Relaxed surfaces of Ca2Rh3Ir3B4 (P2/m)

Miller indices refer to the conventional cell with roughly a = 5.6 Å, b = 2.9 Å, c = 9.8 Å, beta = 90.2°. A slab's termination, or an adsorbate's site, needn't be the most stable one. Unless it was free, the lattice is the bulk crystal's, which may come from another functional.

A (101) slab (8 B, 4 Ca, 6 Ir and 6 Rh atoms), relaxed in r2SCAN with the first 12 atoms held:
24
Lattice="2.9192 0 0 0 11.187 0 0 0 23.0647" pbc="T T F"
Rh 1.46 4.191 6.26
Rh 1.46 9.785 6.26
Ca 0 1.387 6.469
Ca 0 6.993 6.454
B 0 4.192 7.714
B 0 9.778 7.703
Rh 1.46 0 8.677
Ir 1.46 2.788 8.676
Ir 1.46 5.593 8.677
Ir 1.46 8.399 8.677
B 0 1.398 9.478
B 0 6.996 9.473
Ca 0 4.189 11.048
Rh 1.46 1.415 11.093
Rh 1.46 6.986 11.083
Ca 0 9.784 11.076
B 0 1.386 12.707
B 0 6.978 12.71
Rh 1.46 2.769 13.548
Ir 1.46 5.554 13.477
Ir 1.46 8.38 13.494
Ir 1.46 11.161 13.475
B 0 4.161 13.879
B 0 9.775 13.984

A (101) slab (8 B, 4 Ca, 6 Ir and 6 Rh atoms), relaxed in r2SCAN with the first 12 atoms held:
24
Lattice="2.9192 0 0 0 11.187 0 0 0 23.0647" pbc="T T F"
B 0 9.775 6.572
B 0 4.16 6.662
Rh 1.46 2.769 7.016
Ir 1.46 5.553 7.074
Ir 1.46 8.379 7.06
Ir 1.46 11.161 7.082
B 0 6.977 7.848
B 0 1.385 7.858
Rh 1.46 1.394 9.475
Ca 0 4.192 9.478
Rh 1.46 6.988 9.475
Ca 0 9.784 9.471
B 0 1.393 11.132
B 0 6.989 11.131
Ir 1.46 2.803 11.849
Ir 1.46 8.413 11.848
Ir 1.46 5.571 11.853
Rh 1.46 11.169 11.854
B 0 4.187 12.856
B 0 9.771 12.865
Ca 0 1.387 14.072
Ca 0 6.989 14.084
Rh 1.46 4.187 14.293
Rh 1.46 9.782 14.292

A (101) slab with CO added as an adsorbate (24 B, 1 C, 12 Ca, 18 Ir, 1 O and 18 Rh atoms), relaxed in r2SCAN with the first 36 atoms held:
74
Lattice="8.7577 0 0 0 11.187 0 0 0 23.0647" pbc="T T F"
B 0 9.775 6.572
B 2.919 9.775 6.572
B 5.838 9.775 6.572
B 0 4.16 6.662
B 2.919 4.16 6.662
B 5.838 4.16 6.662
Rh 1.46 2.769 7.016
Rh 4.379 2.769 7.016
Rh 7.298 2.769 7.016
Ir 1.46 5.553 7.074
Ir 4.379 5.553 7.074
Ir 7.298 5.553 7.074
Ir 1.46 8.379 7.06
Ir 4.379 8.379 7.06
Ir 7.298 8.379 7.06
Ir 1.46 11.161 7.082
Ir 4.379 11.161 7.082
Ir 7.298 11.161 7.082
B 0 6.977 7.848
B 2.919 6.977 7.848
B 5.838 6.977 7.848
B 0 1.385 7.858
B 2.919 1.385 7.858
B 5.838 1.385 7.858
Rh 1.46 1.394 9.475
Rh 4.379 1.394 9.475
Rh 7.298 1.394 9.475
Ca 0 4.192 9.478
Ca 2.919 4.192 9.478
Ca 5.838 4.192 9.478
Rh 1.46 6.988 9.475
Rh 4.379 6.988 9.475
Rh 7.298 6.988 9.475
Ca 0 9.784 9.471
Ca 2.919 9.784 9.471
Ca 5.838 9.784 9.471
B 2.919 1.393 11.136
B 5.845 1.393 11.125
B 8.751 1.394 11.124
B 0.002 7.002 11.131
B 2.919 7.007 11.148
B 5.836 7.001 11.131
Ir 1.444 2.818 11.842
Ir 4.394 2.818 11.841
Ir 7.298 2.812 11.843
Ir 7.298 8.413 11.848
Rh 1.46 11.184 11.85
Rh 4.378 11.184 11.85
Ir 1.457 5.587 11.869
Ir 4.381 5.587 11.87
Ir 7.298 5.577 11.866
Ir 1.459 8.429 11.852
Ir 4.38 8.429 11.852
Rh 7.298 11.174 11.854
B 2.919 4.162 12.729
B 0.007 4.202 12.875
B 5.831 4.204 12.874
B 2.919 9.798 12.886
B 5.853 9.779 12.861
B 8.743 9.779 12.861
Ca 0 1.406 14.059
Ca 2.919 1.37 14.066
Ca 5.837 1.406 14.058
Ca 0.012 6.951 14.079
Ca 5.826 6.952 14.078
Ca 2.919 7.24 14.171
Rh 1.589 4.211 14.312
Rh 4.246 4.207 14.312
Rh 7.297 4.163 14.305
Rh 1.428 9.841 14.287
Rh 4.411 9.841 14.287
Rh 7.298 9.764 14.294
C 2.91 5.006 15.593
O 2.917 6.013 16.281

A (101) slab with CO added as an adsorbate (24 B, 1 C, 12 Ca, 18 Ir, 1 O and 18 Rh atoms), relaxed in r2SCAN with the first 36 atoms held:
74
Lattice="8.7577 0 0 0 11.187 0 0 0 23.0647" pbc="T T F"
B 0 9.775 6.572
B 2.919 9.775 6.572
B 5.838 9.775 6.572
B 0 4.16 6.662
B 2.919 4.16 6.662
B 5.838 4.16 6.662
Rh 1.46 2.769 7.016
Rh 4.379 2.769 7.016
Rh 7.298 2.769 7.016
Ir 1.46 5.553 7.074
Ir 4.379 5.553 7.074
Ir 7.298 5.553 7.074
Ir 1.46 8.379 7.06
Ir 4.379 8.379 7.06
Ir 7.298 8.379 7.06
Ir 1.46 11.161 7.082
Ir 4.379 11.161 7.082
Ir 7.298 11.161 7.082
B 0 6.977 7.848
B 2.919 6.977 7.848
B 5.838 6.977 7.848
B 0 1.385 7.858
B 2.919 1.385 7.858
B 5.838 1.385 7.858
Rh 1.46 1.394 9.475
Rh 4.379 1.394 9.475
Rh 7.298 1.394 9.475
Ca 0 4.192 9.478
Ca 2.919 4.192 9.478
Ca 5.838 4.192 9.478
Rh 1.46 6.988 9.475
Rh 4.379 6.988 9.475
Rh 7.298 6.988 9.475
Ca 0 9.784 9.471
Ca 2.919 9.784 9.471
Ca 5.838 9.784 9.471
B 0 1.39 11.142
B 2.924 1.388 11.131
B 5.834 1.387 11.131
B 0 6.992 11.139
B 2.923 6.994 11.128
B 5.834 6.996 11.128
Ir 1.473 2.806 11.847
Ir 7.284 2.805 11.847
Ir 4.379 8.413 11.849
Ir 4.379 2.808 11.851
Ir 1.474 5.568 11.852
Ir 4.379 5.567 11.856
Ir 7.283 5.569 11.853
Ir 1.46 8.411 11.851
Ir 7.3 8.412 11.851
Rh 1.461 11.171 11.857
Rh 4.378 11.17 11.855
Rh 7.299 11.17 11.856
B 8.756 4.188 12.751
B 2.909 4.188 12.883
B 5.853 4.188 12.88
B 0.001 9.768 12.88
B 2.922 9.77 12.87
B 5.835 9.769 12.872
Ca 0.001 1.334 14.07
Ca 2.917 1.412 14.061
Ca 5.843 1.401 14.058
Ca 0.001 7.036 14.084
Ca 2.917 6.968 14.07
Ca 5.843 6.976 14.069
Rh 1.321 4.184 14.316
Rh 4.385 4.185 14.303
Rh 7.44 4.184 14.321
Rh 1.471 9.786 14.292
Rh 4.376 9.786 14.289
Rh 7.29 9.786 14.292
C 0.015 4.158 15.894
O 0.001 4.141 17.073
